Relaxed surfaces of CaIrIn5 (P4/mmm)

Miller indices refer to the conventional cell with roughly a = 4.7 Å, c = 7.6 Å. A slab's termination, or an adsorbate's site, needn't be the most stable one. Unless it was free, the lattice is the bulk crystal's, which may come from another functional.

A (001) slab (2 Ca, 10 In and 2 Ir atoms), relaxed in r2SCAN with the first 7 atoms held:
14
Lattice="4.6651 0 0 0 4.6651 0 0 0 27.7683" pbc="T T F"
Ca 0 0 6.174
In 2.333 2.333 6.331
In 2.333 0 8.501
In 0 2.333 8.501
Ir 0 0 10.014
In 2.333 0 11.501
In 0 2.333 11.501
Ca 0 0 13.823
In 2.333 2.333 13.805
In 2.333 0 16.075
In 0 2.333 16.075
Ir 0 0 17.592
In 2.333 0 19.061
In 0 2.333 19.061

A (001) slab (2 Ca, 10 In and 2 Ir atoms), relaxed in r2SCAN with the first 7 atoms held:
14
Lattice="4.6651 0 0 0 4.6651 0 0 0 27.7683" pbc="T T F"
In 2.333 0 6.25
In 0 2.333 6.25
Ir 0 0 7.72
In 2.333 0 9.236
In 0 2.333 9.236
Ca 0 0 11.501
In 2.333 2.333 11.501
In 2.333 0 13.82
In 0 2.333 13.82
Ir 0 0 15.248
In 2.333 0 16.802
In 0 2.333 16.802
In 2.333 2.333 18.97
Ca 0 0 19.123

A (001) slab with C added as an adsorbate (1 C, 4 Ca, 20 In and 4 Ir atoms), relaxed in r2SCAN with the first 14 atoms held:
29
Lattice="4.6651 4.6651 0 -4.6651 4.6651 0 0 0 27.7683" pbc="T T F"
In 0 2.333 6.25
In -2.333 4.665 6.25
In 2.333 4.665 6.25
In 0 6.998 6.25
Ir 0 0 7.72
Ir 0 4.665 7.72
In 0 2.333 9.236
In -2.333 4.665 9.236
In 2.333 4.665 9.236
In 0 6.998 9.236
Ca 0 0 11.501
In -2.333 2.333 11.501
In 2.333 2.333 11.501
Ca 0 4.665 11.501
In 0.017 2.333 13.748
In -2.333 4.648 13.809
In 2.332 4.682 13.809
In -0.018 6.998 13.791
Ir 0 4.679 15.256
Ir 0 9.316 15.256
In -0.027 2.333 16.684
In 2.332 4.646 16.792
In -2.334 4.684 16.792
In 0.015 6.998 16.789
Ca 0.002 0.152 19.09
Ca 0.002 4.513 19.09
C 0.006 6.998 19.08
In -2.191 6.998 19.252
In 2.199 6.998 19.265

A (001) slab with CH3 added as an adsorbate (1 C, 4 Ca, 3 H, 20 In and 4 Ir atoms), relaxed in r2SCAN with the first 14 atoms held:
32
Lattice="4.6651 4.6651 0 -4.6651 4.6651 0 0 0 27.7683" pbc="T T F"
Ca 0 0 6.174
Ca 0 4.665 6.174
In -2.333 2.333 6.331
In 2.333 2.333 6.331
In 0 2.333 8.501
In -2.333 4.665 8.501
In 2.333 4.665 8.501
In 0 6.998 8.501
Ir 0 0 10.014
Ir 0 4.665 10.014
In 0 2.333 11.501
In -2.333 4.665 11.501
In 2.333 4.665 11.501
In 0 6.998 11.501
Ca -4.651 4.669 13.826
Ca -0.013 4.669 13.826
In -2.332 6.99 13.764
In 2.333 6.982 13.752
In 2.333 4.414 16.012
In -0.265 2.344 16.073
In -2.332 4.866 16.124
In 0.265 7.009 16.071
Ir 0.002 0.018 17.563
Ir -0.001 4.681 17.564
In 2.332 5.318 18.826
In 0.76 2.383 18.867
In -0.752 7.049 18.864
In -2.333 4.301 19.112
C -2.336 3.872 21.265
H -1.905 2.892 21.463
H -3.358 3.899 21.641
H -1.741 4.63 21.773

A (001) slab with CH3 added as an adsorbate (1 C, 4 Ca, 3 H, 20 In and 4 Ir atoms), relaxed in r2SCAN with the first 14 atoms held:
32
Lattice="4.6651 4.6651 0 -4.6651 4.6651 0 0 0 27.7683" pbc="T T F"
In 0 2.333 6.25
In -2.333 4.665 6.25
In 2.333 4.665 6.25
In 0 6.998 6.25
Ir 0 0 7.72
Ir 0 4.665 7.72
In 0 2.333 9.236
In -2.333 4.665 9.236
In 2.333 4.665 9.236
In 0 6.998 9.236
Ca 0 0 11.501
In -2.333 2.333 11.501
In 2.333 2.333 11.501
Ca 0 4.665 11.501
In 0.002 2.345 13.82
In -2.332 4.666 13.795
In 2.322 4.671 13.819
In -0.006 6.999 13.796
Ir 0.001 0.003 15.27
Ir -0.015 4.684 15.294
In 0.012 2.353 16.791
In 2.317 4.661 16.791
In -2.369 4.811 16.771
In -0.136 7.039 16.773
In -2.367 2.373 18.757
In 2.311 2.362 19.018
Ca -0.027 4.699 18.977
Ca -0.094 0.098 19.103
C -1.577 1.584 20.814
H -0.509 1.774 20.997
H 2.862 5.192 21.011
H -2.112 2.156 21.571

A (001) slab (4 Ca, 20 In and 4 Ir atoms), relaxed in r2SCAN with the first 14 atoms held:
28
Lattice="4.6651 4.6651 0 -4.6651 4.6651 0 0 0 27.7683" pbc="T T F"
Ca 0 0 6.174
Ca 0 4.665 6.174
In -2.333 2.333 6.331
In 2.333 2.333 6.331
In 0 2.333 8.501
In -2.333 4.665 8.501
In 2.333 4.665 8.501
In 0 6.998 8.501
Ir 0 0 10.014
Ir 0 4.665 10.014
In 0 2.333 11.501
In -2.333 4.665 11.501
In 2.333 4.665 11.501
In 0 6.998 11.501
Ca 0.001 0.005 13.83
In -2.332 2.336 13.77
In 2.333 2.337 13.771
Ca 0 4.67 13.83
In -0.268 2.341 16.091
In 2.333 4.405 16.09
In -2.332 4.94 16.091
In 0.269 7.006 16.091
Ir 0 0.011 17.594
Ir 0.001 4.676 17.594
In 0.794 2.344 18.892
In -2.332 3.886 18.895
In 2.333 5.473 18.891
In -0.793 7.009 18.892
